Relaxed structures from a DFT study of one Cr atom on free-standing monolayer 1H-MoS2 with O in place of one S of the upper face

They can include metastable forms and reference structures, such as a clean host or a free molecule. Learned potentials proposed many of the starting structures, and made any amorphous part.

A slab (CrMo27OS53, net moment 2 μB), relaxed in r2SCAN+rVV10:
82
Lattice="14.2758 8.2421 0 -14.2758 8.2421 0 0 0 17" pbc="T T F"
S 14.275 8.241 6.261
S -1.6 2.74 6.38
S 1.598 2.74 6.38
S -6.348 5.495 6.423
S -3.177 5.489 6.418
S -0.001 5.495 6.405
S 3.175 5.489 6.418
S 6.345 5.495 6.423
S 9.515 5.493 6.409
S -7.934 8.245 6.42
S -4.76 8.239 6.427
S -1.589 8.237 6.424
S 1.587 8.237 6.424
S 4.758 8.239 6.427
S 7.932 8.245 6.42
S -11.103 8.254 6.383
S 11.1 8.254 6.383
S -9.511 10.99 6.414
S -6.342 10.988 6.423
S -3.167 10.984 6.422
S -0.001 10.974 6.416
S 3.164 10.984 6.422
S 6.34 10.988 6.423
S 9.509 10.99 6.414
S -1.581 13.721 6.39
S 1.579 13.721 6.39
S 4.758 13.735 6.409
Mo -1.536 0.885 7.89
Mo 1.534 0.885 7.89
Mo -0.001 3.643 7.938
Mo -11.116 6.426 7.945
Mo 11.114 6.426 7.945
Mo -0.001 14.715 7.877
Mo -3.169 3.648 7.963
Mo 3.166 3.648 7.963
Mo 6.345 3.662 7.977
Mo -7.939 6.412 7.974
Mo -4.759 6.404 7.98
Mo -1.587 6.398 7.972
Mo 1.585 6.398 7.972
Mo 4.757 6.404 7.98
Mo 7.937 6.412 7.973
Mo -9.534 9.16 7.965
Mo -6.348 9.157 7.98
Mo -3.173 9.156 7.982
Mo -0.001 9.15 7.979
Mo 3.171 9.156 7.982
Mo 6.346 9.157 7.981
Mo 9.532 9.16 7.965
Mo -4.752 11.908 7.975
Mo -1.572 11.901 7.966
Mo 1.57 11.901 7.966
Mo 4.75 11.908 7.976
Mo 7.928 11.904 7.977
O -0.001 0.008 9.048
S -4.75 2.743 9.527
S -1.553 2.684 9.491
S 1.551 2.684 9.491
S 4.748 2.743 9.527
S -9.539 5.507 9.519
S -6.352 5.494 9.533
S -3.167 5.474 9.529
S -0.001 5.463 9.515
S 3.165 5.474 9.529
S 6.35 5.494 9.533
S 9.536 5.507 9.519
S -7.95 8.244 9.53
S -4.761 8.238 9.537
S -1.588 8.229 9.534
S 1.585 8.229 9.534
S 4.759 8.238 9.537
S 7.947 8.244 9.53
S -11.175 8.251 9.499
S 11.173 8.251 9.499
S -6.341 10.992 9.533
S -3.164 10.999 9.532
S -0.001 10.985 9.536
S 3.161 10.999 9.532
S 6.339 10.992 9.533
S -1.565 13.798 9.534
S 1.562 13.799 9.534
Cr -0.002 15.303 10.739

A slab (CrMo27OS53, net moment 4 μB), relaxed in r2SCAN+rVV10:
82
Lattice="14.2758 8.2421 0 -14.2758 8.2421 0 0 0 17" pbc="T T F"
S -0.001 0.013 6.268
S -4.768 2.76 6.407
S -1.592 2.752 6.402
S 1.59 2.752 6.402
S 4.766 2.76 6.407
S -9.521 5.503 6.398
S -6.35 5.507 6.414
S -3.178 5.502 6.413
S -0.001 5.492 6.422
S 3.176 5.502 6.413
S 6.348 5.507 6.414
S 9.519 5.503 6.398
S -1.588 8.241 6.42
S 1.585 8.241 6.42
S -11.112 8.268 6.387
S -7.94 8.258 6.413
S -4.762 8.251 6.417
S 4.759 8.251 6.417
S 7.938 8.258 6.413
S 11.11 8.268 6.387
S -6.342 10.997 6.412
S -3.169 10.993 6.408
S -0.001 10.985 6.405
S 3.167 10.993 6.408
S 6.339 10.997 6.411
S -1.575 13.733 6.373
S 1.573 13.733 6.373
Mo -1.532 0.889 7.904
Mo 1.529 0.889 7.904
Mo -11.125 6.425 7.936
Mo 11.122 6.425 7.936
Mo -0.001 14.713 7.879
Mo -6.353 3.673 7.967
Mo -3.181 3.666 7.952
Mo -0.001 3.651 7.974
Mo 3.179 3.666 7.952
Mo 6.35 3.673 7.967
Mo -7.943 6.423 7.964
Mo -4.763 6.419 7.972
Mo -1.59 6.408 7.976
Mo 1.587 6.408 7.976
Mo 4.761 6.419 7.972
Mo 7.941 6.423 7.964
Mo -9.536 9.174 7.963
Mo -6.35 9.168 7.971
Mo -3.172 9.167 7.972
Mo -0.001 9.162 7.972
Mo 3.17 9.167 7.972
Mo 6.348 9.168 7.971
Mo 9.534 9.174 7.963
Mo -4.751 11.917 7.963
Mo -1.578 11.919 7.954
Mo 1.575 11.919 7.954
Mo 4.749 11.917 7.963
O -0.001 16.477 9.052
S -4.76 2.757 9.523
S 4.758 2.757 9.523
S -9.544 5.514 9.509
S -6.358 5.506 9.523
S -3.177 5.49 9.528
S -0.001 5.488 9.531
S 3.175 5.49 9.528
S 6.355 5.506 9.523
S 9.542 5.514 9.509
S -11.169 8.243 9.502
S -1.588 8.246 9.529
S 1.586 8.246 9.529
S 11.166 8.243 9.502
S -7.951 8.254 9.521
S -4.762 8.252 9.529
S 4.76 8.252 9.529
S 7.949 8.254 9.521
S -6.338 11.003 9.524
S -3.162 11.01 9.521
S -0.001 11.006 9.518
S 3.16 11.01 9.521
S 6.335 11.003 9.524
S -1.546 13.794 9.487
S 1.544 13.794 9.487
S -1.562 2.696 9.553
S 1.56 2.696 9.553
Cr -0.001 1.174 10.732

A slab (CrMo27OS53, net moment 4 μB), relaxed in r2SCAN+rVV10:
82
Lattice="14.2758 8.2421 0 -14.2758 8.2421 0 0 0 17" pbc="T T F"
Cr -0.002 1.921 6.06
S -0.001 16.453 7.541
S -1.624 2.753 7.71
S 1.622 2.753 7.71
S -11.088 8.242 7.748
S 11.086 8.243 7.748
S -6.351 5.498 7.824
S -3.191 5.5 7.81
S -0.001 5.515 7.775
S 3.188 5.501 7.81
S 6.349 5.498 7.823
S -7.93 8.245 7.815
S -4.763 8.245 7.829
S -1.592 8.243 7.821
S 1.59 8.243 7.821
S 4.76 8.245 7.829
S 7.928 8.245 7.815
S -9.496 10.998 7.803
S -6.34 10.988 7.824
S -3.17 10.985 7.821
S -0.001 10.976 7.815
S 3.168 10.985 7.821
S 6.338 10.988 7.824
S 9.494 10.999 7.803
S -4.763 13.729 7.802
S -1.572 13.713 7.775
S 1.57 13.713 7.775
S 4.761 13.729 7.802
Mo -1.524 0.88 9.227
Mo 1.522 0.88 9.227
Mo -0.001 3.642 9.285
Mo -9.537 9.164 9.348
Mo 9.535 9.164 9.348
Mo -3.151 14.659 9.323
Mo -0.001 14.709 9.292
Mo 3.149 14.659 9.324
Mo -3.181 3.652 9.359
Mo 3.179 3.653 9.359
Mo -7.944 6.414 9.371
Mo -4.765 6.41 9.381
Mo -1.589 6.397 9.359
Mo 1.587 6.397 9.359
Mo 4.763 6.41 9.381
Mo 7.942 6.414 9.371
Mo -6.351 9.16 9.382
Mo -3.173 9.158 9.383
Mo -0.001 9.151 9.377
Mo 3.171 9.158 9.383
Mo 6.349 9.159 9.382
Mo -7.925 11.907 9.377
Mo -4.751 11.909 9.375
Mo -1.577 11.911 9.365
Mo 1.575 11.911 9.365
Mo 4.749 11.909 9.375
Mo 7.923 11.907 9.378
O -0.001 0.001 10.303
S -1.546 2.673 10.843
S 1.544 2.673 10.843
S -4.748 2.74 10.92
S 4.746 2.74 10.92
S -0.001 5.442 10.887
S -9.554 5.515 10.912
S -6.358 5.498 10.934
S -3.167 5.473 10.923
S 3.165 5.473 10.923
S 6.356 5.498 10.934
S 9.552 5.515 10.912
S -7.964 8.248 10.924
S -4.763 8.242 10.94
S -1.585 8.223 10.929
S 1.583 8.223 10.929
S 4.761 8.242 10.94
S 7.961 8.248 10.924
S -11.197 8.257 10.855
S 11.195 8.257 10.855
S -6.34 10.995 10.936
S -3.16 11.002 10.933
S -0.001 10.995 10.928
S 3.158 11.002 10.933
S 6.338 10.995 10.936
S -1.548 13.794 10.886
S 1.546 13.794 10.886

A slab (CrMo27OS53, net moment 4 μB), relaxed in r2SCAN+rVV10:
82
Lattice="14.2758 8.2421 0 -14.2758 8.2421 0 0 0 17" pbc="T T F"
S 0.009 0.006 6.034
S -1.607 2.737 6.16
S 1.596 2.731 6.203
S 4.746 2.741 6.236
S -6.363 5.498 6.206
S -3.189 5.492 6.195
S -0.011 5.495 6.188
S 3.165 5.468 6.227
S 6.339 5.492 6.207
S 9.511 5.492 6.182
S -4.777 8.244 6.211
S -1.6 8.239 6.198
S 1.58 8.226 6.206
S 4.75 8.226 6.211
S 7.928 8.242 6.194
S -11.113 8.26 6.203
S -7.959 8.251 6.227
S 11.106 8.254 6.16
S -6.351 10.987 6.207
S -3.175 10.988 6.194
S -0.009 10.976 6.186
S 3.16 10.977 6.195
S 6.334 10.98 6.198
S 9.5 10.99 6.186
S -1.575 13.734 6.16
S 1.566 13.725 6.16
S 4.752 13.728 6.188
Mo 1.51 0.873 7.717
Mo -3.182 3.645 7.739
Mo -0.028 3.647 7.716
Mo -1.6 6.404 7.75
Mo 11.116 6.419 7.716
Mo 12.746 9.121 7.675
Mo 9.528 9.158 7.739
Mo -1.581 11.916 7.739
Mo 1.565 11.907 7.739
Mo 4.745 11.898 7.75
Mo 3.144 14.638 7.716
Mo -0.004 14.722 7.675
Mo 3.158 3.642 7.795
Mo 6.351 3.667 7.759
Mo -7.953 6.407 7.765
Mo -4.77 6.405 7.76
Mo 1.572 6.395 7.765
Mo 4.753 6.399 7.774
Mo 7.938 6.415 7.751
Mo -9.544 9.157 7.795
Mo -6.358 9.16 7.774
Mo -3.179 9.16 7.757
Mo -0.011 9.152 7.753
Mo 3.161 9.152 7.76
Mo 6.343 9.152 7.757
Mo -4.752 11.911 7.751
Mo 7.92 11.9 7.753
O 14.256 8.231 8.763
S -1.583 2.685 9.273
S 1.517 2.687 9.337
S -6.358 5.487 9.314
S -3.179 5.474 9.305
S -0.025 5.468 9.302
S 3.155 5.49 9.338
S 6.359 5.503 9.321
S 9.542 5.51 9.294
S -11.191 8.214 9.337
S -7.945 8.231 9.338
S -4.763 8.239 9.318
S -1.596 8.236 9.31
S 1.572 8.235 9.314
S 4.753 8.241 9.318
S 7.948 8.245 9.306
S 11.167 8.245 9.269
S -6.332 10.999 9.321
S -3.162 11.004 9.306
S -0.01 10.995 9.302
S 3.15 10.996 9.305
S 6.334 10.985 9.31
S 9.516 10.979 9.302
S 4.722 13.729 9.302
S -1.553 13.792 9.269
S 1.533 13.772 9.273
S 4.76 2.749 9.379
Cr 3.146 1.817 10.966

A slab (CrMo27OS53), relaxed in r2SCAN+rVV10:
82
Lattice="14.2758 8.2421 0 -14.2758 8.2421 0 0 0 17" pbc="T T F"
S -0.035 16.46 5.836
S 1.605 2.731 6.009
S 3.177 5.542 6.005
S -11.094 8.243 6.015
S 11.104 8.259 6.04
S -9.472 10.971 6.033
S -1.586 13.711 6.027
S 1.591 13.725 6.034
S -4.738 2.761 6.103
S -1.543 2.763 6.067
S -0.001 5.444 6.085
S -9.509 5.497 6.088
S -6.335 5.499 6.122
S -3.162 5.481 6.12
S 6.361 5.489 6.076
S -7.94 8.243 6.113
S -4.761 8.231 6.124
S -1.587 8.217 6.108
S 1.584 8.246 6.079
S 4.774 8.264 6.077
S 7.945 8.252 6.087
S -6.343 10.984 6.104
S -3.172 10.97 6.096
S 0.001 10.975 6.076
S 3.182 10.996 6.083
S 6.361 11.002 6.105
S -4.759 13.724 6.069
Mo -1.505 0.872 7.536
Mo 3.194 3.685 7.501
Mo -12.781 9.091 7.466
Mo -0.006 14.714 7.518
Mo 0.09 3.603 7.633
Mo 6.337 3.67 7.642
Mo -11.124 6.43 7.603
Mo 1.593 6.39 7.612
Mo 4.762 6.415 7.61
Mo 7.946 6.413 7.634
Mo -9.564 9.171 7.627
Mo 0.005 9.152 7.645
Mo 3.177 9.161 7.635
Mo 6.357 9.162 7.648
Mo 9.547 9.16 7.637
Mo -4.75 11.906 7.649
Mo -1.575 11.911 7.626
Mo 1.579 11.916 7.622
Mo -3.151 14.658 7.594
Mo -3.131 3.639 7.658
Mo -6.328 3.663 7.669
Mo -7.942 6.413 7.665
Mo -4.748 6.401 7.682
Mo -1.565 6.38 7.664
Mo -3.166 9.149 7.667
Mo -6.356 9.159 7.671
Mo 4.757 11.914 7.651
O 0.004 16.472 8.579
S 3.161 5.45 9.136
S 11.196 8.243 9.147
S -1.538 13.797 9.139
S 1.533 13.798 9.137
S -1.472 2.647 9.156
S -4.722 2.729 9.213
S 4.677 2.753 9.2
S 0.059 5.428 9.187
S -6.349 5.494 9.228
S -3.143 5.464 9.228
S 6.345 5.511 9.182
S 9.551 5.514 9.181
S -4.759 8.244 9.229
S -1.566 8.225 9.214
S 1.595 8.221 9.184
S 4.759 8.232 9.188
S 7.959 8.242 9.195
S -11.266 8.308 9.179
S -7.98 8.257 9.207
S -6.35 11.005 9.208
S -3.152 11.004 9.204
S 0.006 11.001 9.188
S 3.158 10.999 9.192
S 6.346 10.99 9.212
S 4.717 13.758 9.196
Cr 2.329 2.372 9.654
S 1.046 2.84 11.164

A slab (CrMo27OS53), relaxed in r2SCAN+rVV10:
82
Lattice="14.2758 8.2421 0 -14.2758 8.2421 0 0 0 17" pbc="T T F"
S 14.037 8.105 6.704
S -1.598 2.748 6.989
S 9.456 5.46 7.026
S 3.179 5.701 7.003
S -7.75 8.145 7.003
S 7.891 8.24 7.044
S 10.992 8.217 6.958
S -3.195 10.957 7.044
S -0.011 10.997 7.034
S 9.518 10.977 7.034
S -1.664 13.654 6.958
S 1.58 13.727 6.989
S 1.612 2.742 7.08
S -9.487 5.501 7.056
S -6.285 5.456 7.062
S -3.141 5.482 7.055
S 0.02 5.519 7.056
S 6.314 5.489 7.085
S -4.695 8.214 7.07
S -1.564 8.242 7.057
S -11.095 8.268 7.08
S 1.582 8.314 7.062
S 4.765 8.312 7.07
S -6.366 10.967 7.085
S 3.177 11.024 7.055
S 6.355 11.01 7.057
S 4.704 2.717 7.164
Mo 1.14 0.659 8.375
Mo 11.065 6.389 8.535
Mo 12.629 9.071 8.453
Mo -0.106 14.644 8.452
Mo -3.155 3.624 8.585
Mo -0.021 3.661 8.576
Mo -7.847 6.366 8.633
Mo -4.709 6.379 8.626
Mo -1.561 6.411 8.615
Mo 7.911 6.414 8.608
Mo 1.59 6.507 8.632
Mo 4.762 6.505 8.641
Mo -6.262 9.114 8.641
Mo -3.137 9.146 8.621
Mo 9.496 9.14 8.58
Mo -0.004 9.198 8.615
Mo 3.169 9.218 8.626
Mo 6.352 9.196 8.621
Mo -4.766 11.887 8.608
Mo -1.613 11.897 8.58
Mo 1.56 11.941 8.585
Mo 4.771 11.928 8.615
Mo 7.963 11.883 8.615
Mo 3.16 14.636 8.576
Cr 3.104 1.793 8.653
Mo 6.358 3.671 8.658
Mo 3.161 4.084 8.669
Mo -9.159 8.938 8.669
O 14.076 8.127 9.577
S -1.558 2.638 10.092
S 1.622 2.78 10.118
S 9.521 5.498 10.139
S 11.117 8.212 10.093
S -11.057 8.257 10.118
S -1.606 13.765 10.093
S 1.505 13.817 10.092
S 4.732 2.733 10.162
S -6.278 5.439 10.189
S -3.127 5.445 10.166
S -9.526 5.51 10.158
S 0.008 5.481 10.158
S 6.35 5.516 10.191
S -4.675 8.21 10.192
S -1.558 8.242 10.179
S 7.936 8.246 10.165
S 1.571 8.329 10.189
S 4.772 8.332 10.192
S -6.324 10.984 10.191
S -3.167 10.993 10.165
S -0.017 11.038 10.155
S 6.358 11.015 10.179
S 9.55 10.952 10.155
S 3.151 11.055 10.166
S 3.172 5.733 10.296
S -7.725 8.123 10.296

A slab (CrMo27OS53), relaxed in r2SCAN+rVV10:
82
Lattice="14.2758 8.2421 0 -14.2758 8.2421 0 0 0 17" pbc="T T F"
Cr 3.19 1.855 6.074
S 14.247 8.238 7.586
S 1.562 2.759 7.695
S 4.775 2.769 7.734
S -11.117 8.234 7.698
S -1.624 2.752 7.76
S -6.355 5.497 7.809
S -3.19 5.5 7.809
S -0.027 5.513 7.787
S 3.162 5.516 7.778
S 6.35 5.511 7.804
S 9.509 5.502 7.795
S -7.928 8.24 7.778
S -4.765 8.249 7.814
S -1.602 8.251 7.813
S 1.574 8.25 7.809
S 4.751 8.25 7.815
S 7.926 8.254 7.809
S 11.091 8.262 7.765
S -6.338 11.002 7.803
S -3.174 10.996 7.809
S -0.013 10.985 7.803
S 3.157 10.989 7.81
S 6.335 10.989 7.814
S 9.496 10.998 7.803
S -1.586 13.734 7.766
S 1.562 13.72 7.76
S 4.75 13.722 7.786
Mo 1.509 0.885 9.221
Mo -1.53 0.887 9.261
Mo -0.028 3.657 9.326
Mo 3.153 3.652 9.299
Mo -7.956 6.416 9.348
Mo 1.57 6.405 9.348
Mo 11.114 6.429 9.325
Mo -9.547 9.166 9.3
Mo 3.143 14.649 9.326
Mo -0.005 14.734 9.261
Mo -3.184 3.654 9.352
Mo 6.349 3.676 9.364
Mo -4.772 6.414 9.369
Mo -1.602 6.413 9.363
Mo 4.75 6.408 9.356
Mo 7.935 6.424 9.363
Mo -6.36 9.169 9.356
Mo -3.181 9.169 9.372
Mo -0.013 9.162 9.369
Mo 3.158 9.162 9.369
Mo 6.34 9.161 9.372
Mo 9.526 9.168 9.354
Mo -4.755 11.919 9.363
Mo -1.583 11.925 9.354
Mo 1.562 11.917 9.353
Mo 4.743 11.908 9.363
Mo 7.918 11.909 9.369
O 0.002 0.015 10.318
S 1.551 2.68 10.833
S -11.191 8.263 10.832
S -4.759 2.748 10.919
S -1.567 2.686 10.872
S 4.725 2.741 10.871
S -6.371 5.507 10.918
S -3.181 5.483 10.919
S -0.014 5.47 10.901
S 3.153 5.46 10.888
S 6.343 5.501 10.917
S 9.54 5.519 10.907
S -1.598 8.243 10.926
S 1.574 8.231 10.918
S 4.747 8.237 10.921
S -7.98 8.26 10.888
S -4.779 8.252 10.921
S 7.945 8.251 10.921
S 11.177 8.258 10.873
S -6.35 11.001 10.917
S -3.167 11.014 10.921
S -0.011 11.007 10.919
S 3.148 11.005 10.919
S 6.33 10.996 10.926
S -1.546 13.811 10.872
S 1.534 13.802 10.873
S 4.72 13.756 10.901

A slab (CrMo27OS53, net moment 2 μB), relaxed in r2SCAN+rVV10:
82
Lattice="14.2758 8.2421 0 -14.2758 8.2421 0 0 0 17" pbc="T T F"
S 14.102 8.142 6.711
S 1.582 2.994 6.856
S -10.893 8.116 6.856
S 11.046 8.247 6.944
S -1.612 13.686 6.944
S -1.588 2.748 7.013
S -4.76 2.759 7.009
S 4.776 2.758 7.003
S -6.331 5.489 7.021
S -3.165 5.488 7.025
S -0.015 5.524 7.03
S 3.186 5.541 7.011
S 6.339 5.508 6.991
S 9.492 5.481 6.966
S -7.885 8.232 7.011
S -4.739 8.225 7.014
S -1.579 8.243 7.02
S 1.588 8.258 7.021
S 4.753 8.269 7.014
S 7.911 8.251 6.992
S -6.337 10.979 6.991
S -3.176 10.969 6.992
S 0.009 10.984 7.009
S 3.169 11.001 7.025
S 6.349 10.996 7.02
S 1.585 13.736 7.013
S 4.776 13.71 7.03
Cr 1.598 0.923 7.494
Mo 6.359 3.672 8.545
Mo 7.929 6.413 8.541
Mo 11.087 6.402 8.5
Mo 12.658 9.096 8.477
Mo 9.504 9.153 8.543
Mo -4.758 11.903 8.541
Mo -1.598 11.897 8.544
Mo -0.07 14.658 8.477
Mo -3.165 3.647 8.573
Mo -6.337 3.661 8.577
Mo 0.004 3.683 8.575
Mo 3.199 3.703 8.554
Mo -11.085 6.405 8.575
Mo -7.911 6.402 8.577
Mo -4.747 6.401 8.581
Mo -1.589 6.421 8.584
Mo 1.589 6.433 8.577
Mo 4.768 6.437 8.563
Mo -9.47 9.162 8.554
Mo -6.318 9.154 8.563
Mo -3.167 9.157 8.569
Mo 0.001 9.167 8.577
Mo 3.169 9.174 8.581
Mo 6.346 9.165 8.569
Mo 1.575 11.921 8.574
Mo 4.766 11.899 8.584
Mo 1.373 0.794 9.528
O 13.998 8.082 9.674
S -1.564 2.667 10.087
S 4.779 2.76 10.087
S -6.333 5.488 10.139
S -3.164 5.476 10.139
S -0.008 5.513 10.13
S 3.199 5.526 10.117
S 6.359 5.501 10.107
S 9.525 5.5 10.085
S -4.744 8.241 10.13
S 7.936 8.234 10.11
S 11.106 8.224 10.067
S -7.892 8.25 10.117
S -1.586 8.255 10.137
S 1.586 8.257 10.139
S 4.764 8.256 10.13
S -6.333 11 10.107
S -3.178 10.999 10.111
S -0.014 11.007 10.122
S 3.16 11.007 10.139
S 6.355 10.985 10.136
S 9.524 10.97 10.122
S -1.602 13.749 10.067
S 4.77 13.722 10.13
S 1.527 13.797 10.087
S 1.621 2.966 10.289
S -10.897 8.164 10.289

A slab (CrMo27OS53, net moment 2 μB), relaxed in r2SCAN+rVV10:
82
Lattice="14.2758 8.2421 0 -14.2758 8.2421 0 0 0 17" pbc="T T F"
S -13.984 8.073 6.713
S -1.575 3.111 6.866
S 10.794 8.049 6.866
S -4.807 2.774 7.077
S 1.614 2.755 7.103
S 4.772 2.756 7.147
S -9.488 5.477 7.112
S -6.348 5.521 7.127
S -3.198 5.581 7.118
S 0.028 5.561 7.143
S -11.015 8.24 7.073
S 7.842 8.22 7.118
S -7.906 8.251 7.144
S -0.001 10.972 7.147
S 3.177 10.963 7.144
S 6.32 10.978 7.127
S -4.803 13.678 7.143
S -1.579 13.708 7.103
S 1.632 13.66 7.073
S 3.17 5.497 7.162
S 6.322 5.483 7.161
S 1.584 8.249 7.17
S 4.729 8.224 7.162
S -4.759 8.276 7.161
S -1.587 8.267 7.161
S -6.353 10.987 7.169
S -3.175 10.989 7.162
Mo -1.586 0.915 7.453
Mo -3.208 3.706 8.61
Mo 0.001 3.685 8.64
Mo -11.087 6.401 8.636
Mo -12.668 9.092 8.559
Mo 9.461 9.166 8.61
Mo -3.192 14.64 8.641
Mo 0.067 14.666 8.559
Mo 3.168 3.645 8.696
Mo -6.361 3.672 8.66
Mo 6.338 3.66 8.724
Mo -7.931 6.413 8.689
Mo -4.768 6.437 8.699
Mo -1.589 6.43 8.7
Mo 1.59 6.421 8.723
Mo 4.747 6.4 8.726
Mo 7.912 6.403 8.7
Mo -9.503 9.155 8.687
Mo -6.346 9.163 8.724
Mo -3.17 9.172 8.726
Mo -0.002 9.164 8.724
Mo 3.166 9.156 8.725
Mo 6.317 9.152 8.699
Mo -4.766 11.896 8.723
Mo -1.574 11.917 8.696
Mo 1.595 11.894 8.687
Mo 4.756 11.903 8.689
Cr -1.335 0.77 9.49
O -14.065 8.12 9.706
S -4.754 2.744 10.164
S 1.543 2.66 10.175
S -9.532 5.503 10.231
S -6.352 5.488 10.241
S -3.188 5.484 10.227
S -0.004 5.475 10.242
S 9.531 5.506 10.242
S -11.139 8.234 10.187
S 7.932 8.26 10.227
S 6.347 10.998 10.241
S -1.533 13.817 10.176
S 1.574 13.771 10.188
S -1.613 2.83 10.262
S 3.16 5.465 10.275
S 6.344 5.495 10.278
S -7.943 8.232 10.262
S -4.759 8.247 10.278
S -1.588 8.242 10.278
S 1.581 8.246 10.287
S 4.753 8.239 10.278
S 11.018 8.223 10.262
S -9.534 10.973 10.263
S -6.351 10.99 10.286
S -3.154 11.014 10.275
S 0.005 11.012 10.263
S 3.174 11.004 10.263

A slab (CrMo27OS53), relaxed in r2SCAN+rVV10:
82
Lattice="14.2758 8.2421 0 -14.2758 8.2421 0 0 0 17" pbc="T T F"
S -1.599 3.019 6.82
S 14.241 8.222 6.787
S 1.813 13.591 6.821
S 1.581 2.74 6.945
S 9.331 5.388 6.916
S -11.113 8.242 6.945
S 4.728 2.73 6.991
S -4.755 2.766 6.971
S -9.425 5.458 6.958
S -6.319 5.503 6.985
S 3.151 5.484 6.991
S 6.276 5.461 7.005
S -3.191 5.59 6.972
S 0.014 5.594 6.958
S -7.952 8.23 6.991
S 4.774 8.208 6.998
S 7.928 8.216 6.995
S -4.781 8.274 6.998
S -1.592 8.289 6.989
S 1.605 8.261 6.985
S 11.144 8.289 6.966
S -6.409 10.948 7.005
S 3.245 10.927 6.972
S -3.197 11.001 6.996
S 0.016 10.985 6.972
S 6.382 10.962 6.989
S -1.526 13.75 6.966
Mo 1.497 0.865 8.438
Mo -1.538 1.353 8.406
Cr 12.712 7.341 8.374
Mo 0.402 14.479 8.407
Mo 3.132 3.639 8.536
Mo -6.318 3.669 8.54
Mo -3.166 3.755 8.51
Mo -0.001 3.757 8.49
Mo -7.905 6.397 8.542
Mo 1.587 6.441 8.542
Mo -4.764 6.45 8.55
Mo -1.586 6.464 8.536
Mo -9.558 9.136 8.536
Mo 0.018 9.179 8.54
Mo 9.512 9.177 8.522
Mo -1.573 11.892 8.523
Mo 1.667 11.866 8.51
Mo 4.804 11.88 8.536
Mo 3.252 14.605 8.491
Mo 6.292 3.633 8.565
Mo 10.741 6.202 8.55
Mo 4.721 6.384 8.562
Mo 7.854 6.363 8.565
Mo -6.387 9.14 8.563
Mo 3.204 9.135 8.55
Mo 6.359 9.132 8.552
Mo -3.188 9.184 8.553
Mo -4.838 11.863 8.565
O -0.093 16.428 9.438
S 1.513 2.671 10.038
S -11.207 8.218 10.038
S 11.211 8.251 9.958
S -1.522 13.826 9.959
S 4.696 2.712 10.106
S -4.726 2.754 10.081
S -1.562 2.914 10.121
S -9.471 5.475 10.089
S -6.325 5.495 10.106
S 0.006 5.545 10.089
S 3.129 5.466 10.108
S 6.273 5.463 10.129
S -3.174 5.553 10.095
S -7.978 8.22 10.108
S 4.771 8.22 10.116
S 7.955 8.236 10.099
S -4.772 8.265 10.116
S -1.582 8.279 10.1
S 1.596 8.26 10.106
S -6.409 10.944 10.129
S -3.167 11.014 10.1
S 0.021 11.015 10.082
S 3.221 10.96 10.096
S 6.378 10.976 10.099
S 1.742 13.675 10.121
S 9.345 5.395 10.213

A slab (CrMo27OS53), relaxed in r2SCAN+rVV10:
82
Lattice="14.2758 8.2421 0 -14.2758 8.2421 0 0 0 17" pbc="T T F"
S 0.419 0.242 6.279
S 4.758 2.748 7.449
S 1.563 2.809 7.374
S -11.062 8.192 7.374
S 11.157 8.243 7.433
S -1.56 13.784 7.433
S -4.761 2.789 7.53
S -1.683 2.838 7.481
S -6.341 5.499 7.507
S -3.199 5.542 7.518
S -0.025 5.534 7.48
S 3.168 5.502 7.468
S 6.35 5.498 7.484
S 9.506 5.489 7.473
S -7.928 8.236 7.468
S 1.591 8.245 7.507
S 4.77 8.226 7.504
S -4.767 8.261 7.504
S -1.59 8.257 7.512
S 7.949 8.26 7.504
S 3.199 10.944 7.518
S -6.34 10.994 7.484
S -3.148 10.997 7.504
S 0.034 10.967 7.53
S 6.355 10.98 7.512
S 1.616 13.608 7.481
S 4.78 13.696 7.48
Cr 13.468 7.776 7.782
Mo 1.496 0.864 8.735
Mo 3.139 3.641 8.986
Mo -0.038 3.675 8.999
Mo 6.336 3.659 9.028
Mo -7.936 6.414 9.039
Mo 1.586 6.405 9.039
Mo 4.759 6.387 9.045
Mo 7.942 6.412 9.045
Mo 11.075 6.395 9.024
Mo -9.554 9.141 8.986
Mo -6.366 9.171 9.045
Mo -4.752 11.915 9.045
Mo 3.163 14.615 8.999
Mo -1.759 1.159 9.119
Mo -6.353 3.674 9.075
Mo -3.197 3.746 9.104
Mo -4.777 6.445 9.073
Mo -1.601 6.434 9.068
Mo 0.005 9.146 9.075
Mo 3.193 9.125 9.073
Mo 6.352 9.147 9.064
Mo -3.179 9.171 9.064
Mo 9.531 9.183 9.063
Mo 1.645 11.843 9.104
Mo -1.558 11.906 9.063
Mo 4.771 11.881 9.068
Mo 0.123 14.382 9.119
O 14.143 8.166 9.558
S 1.517 2.59 10.443
S -11.274 8.262 10.443
S 4.712 2.721 10.553
S -4.773 2.762 10.636
S 3.156 5.439 10.581
S -9.522 5.511 10.585
S -6.369 5.517 10.621
S 0.011 5.484 10.585
S 6.346 5.478 10.596
S 9.519 5.496 10.605
S 1.593 8.211 10.621
S 4.776 8.2 10.62
S 7.948 8.247 10.611
S 11.085 8.229 10.625
S -7.988 8.257 10.581
S -4.787 8.28 10.62
S -1.595 8.253 10.628
S -6.359 11 10.596
S -3.16 11.002 10.611
S 0.005 10.97 10.636
S 6.35 10.977 10.628
S -1.607 13.729 10.625
S -1.559 2.887 10.721
S -3.193 5.568 10.651
S 3.225 10.936 10.651
S 1.72 13.691 10.721
